Relaxed surfaces of Ga2O3 (Immm)

Miller indices refer to the conventional cell with roughly a = 2.9 Å, b = 8.9 Å, c = 4.0 Å. A slab's termination, or an adsorbate's site, needn't be the most stable one. Unless it was free, the lattice is the bulk crystal's, which may come from another functional.

A (001) slab (12 Ga and 18 O atoms), relaxed in r2SCAN:
30
Lattice="2.8991 0 0 0 9.1355 0 0 0 23.5836" pbc="T T F"
O 0.69 4.562 6.439
O 1.463 1.872 6.897
O 1.463 7.252 6.897
Ga 2.89 3.001 6.957
Ga 2.89 6.123 6.957
O 0.014 9.13 8.838
Ga 1.45 1.408 8.862
O 2.892 2.764 8.902
O 2.892 6.36 8.902
Ga 1.45 7.716 8.862
O 1.446 1.791 10.81
Ga 2.896 3.154 10.824
O 1.446 4.562 10.814
Ga 2.896 5.97 10.824
O 1.446 7.333 10.81
Ga 1.446 1.403 12.733
O 2.895 2.765 12.747
O 2.895 6.359 12.747
Ga 1.446 7.721 12.733
O 2.896 9.13 12.742
O 1.449 1.792 14.655
Ga 2.891 3.148 14.695
O 1.428 4.562 14.718
Ga 2.891 5.976 14.695
O 1.449 7.332 14.655
Ga 1.452 1.555 16.599
Ga 1.452 7.569 16.599
O 2.878 2.685 16.659
O 2.878 6.439 16.659
O 0.752 9.13 17.118

A (011) slab (8 Ga and 12 O atoms), relaxed in r2SCAN:
20
Lattice="2.8991 0 0 1.4496 4.9582 0 0 0 26.7506" pbc="T T F"
O 2.899 2.274 6.996
Ga 1.45 1.238 7.594
O 1.45 4.787 7.942
Ga 2.899 3.513 8.553
O 1.45 2.315 9.192
O 2.899 4.031 10.495
Ga 1.45 2.803 11.076
O 2.899 1.498 11.627
Ga 1.45 0.204 12.134
O 1.45 3.921 12.67
O 1.45 0.58 14.081
Ga 1.45 4.297 14.617
O 2.899 3.003 15.124
Ga 1.45 1.698 15.674
O 2.899 0.47 16.255
O 1.45 2.187 17.559
Ga 2.899 0.988 18.197
O 2.899 4.673 18.808
Ga 1.45 3.264 19.156
O 2.899 2.228 19.754

A (130) slab (12 Ga and 18 O atoms), relaxed in r2SCAN:
30
Lattice="3.8574 0 0 -1.9287 6.3067 0 0 0 24.8274" pbc="T T F"
O 1.929 1.587 6.724
Ga 0 5.985 7.14
Ga 0 2.035 7.17
O 1.929 6.301 7.236
O 0 3.959 7.272
O 0 6.029 9.064
O 0 1.952 9.24
Ga 0 3.998 9.18
Ga 1.929 6.304 9.344
O 1.929 4.342 9.475
O 0 3.984 11.156
Ga 0 2.009 11.285
O 0 0.002 11.378
Ga 1.929 4.289 11.441
O 1.929 2.3 11.552
O 0 2.008 13.275
Ga 0 0.019 13.386
O 1.929 4.306 13.449
Ga 1.929 2.299 13.543
O 1.929 0.323 13.671
O 1.929 6.273 15.353
Ga 1.929 4.31 15.484
Ga 1.929 0.31 15.647
O 1.929 2.356 15.588
O 0 4.586 15.763
O 1.929 0.349 17.556
O 1.929 4.314 17.591
Ga 1.929 2.273 17.657
Ga 0 4.63 17.687
O 0 2.721 18.103

A (150) slab (28 Ga and 42 O atoms), relaxed in r2SCAN:
70
Lattice="7.7148 0 0 -1.9287 8.567 0 0 0 24.7601" pbc="T T F"
O -0.046 0.21 6.955
Ga 0.065 1.963 7.379
O 5.728 2.492 7.527
O 0.122 3.922 7.46
O 3.672 4.285 7.547
O 2.012 2.224 7.643
Ga 3.861 2.501 7.645
Ga 6.092 4.279 8.123
Ga 1.878 4.363 8.074
O 5.875 6.014 8.628
Ga 5.786 7.952 8.599
O 1.806 6.119 8.711
Ga 1.923 7.988 9.059
O 3.916 1.46 9.219
O 0.024 8.334 9.202
O 3.835 8.289 9.175
O -0.021 1.581 9.27
Ga 1.873 1.69 9.602
Ga 5.845 1.657 9.64
O 1.93 3.633 10.044
O 5.817 3.624 10.026
Ga 5.767 5.676 10.508
Ga 1.914 5.645 10.561
O 5.777 7.629 10.756
O -0.01 5.883 10.892
O 3.846 5.88 10.863
O 1.927 7.641 10.94
Ga -0.055 7.831 11.167
Ga 3.896 7.82 11.174
O 1.896 1.203 11.567
O 5.823 1.191 11.571
Ga 1.928 3.171 11.99
Ga 5.802 3.178 11.986
O 3.86 3.406 12.319
O 0.009 3.405 12.359
O 1.926 5.127 12.441
O 5.778 5.127 12.402
Ga -0.016 5.354 12.774
Ga 3.858 5.362 12.77
O -0.037 7.342 13.189
O 3.89 7.33 13.193
Ga 1.89 0.712 13.586
Ga 5.841 0.702 13.593
O 3.859 0.891 13.82
O 5.796 2.649 13.868
O 1.94 2.652 13.897
O 0.009 0.903 14.004
Ga 3.872 2.887 14.199
Ga 0.019 2.857 14.252
O -0.031 4.909 14.734
O 3.856 4.9 14.716
Ga -0.058 6.875 15.121
Ga 3.913 6.843 15.158
O 5.807 6.952 15.49
O 1.87 7.072 15.541
O 1.951 0.243 15.585
O 5.762 0.198 15.559
Ga 3.863 0.545 15.702
O 3.98 2.414 16.049
O -0.088 2.519 16.132
Ga 0 0.581 16.161
Ga -0.306 4.253 16.637
Ga 3.908 4.17 16.686
Ga 1.925 6.031 17.115
O 3.774 6.309 17.117
O 2.115 4.248 17.214
O 0.058 6.04 17.234
O 5.664 4.611 17.3
Ga 5.721 6.569 17.381
O 5.832 8.323 17.805
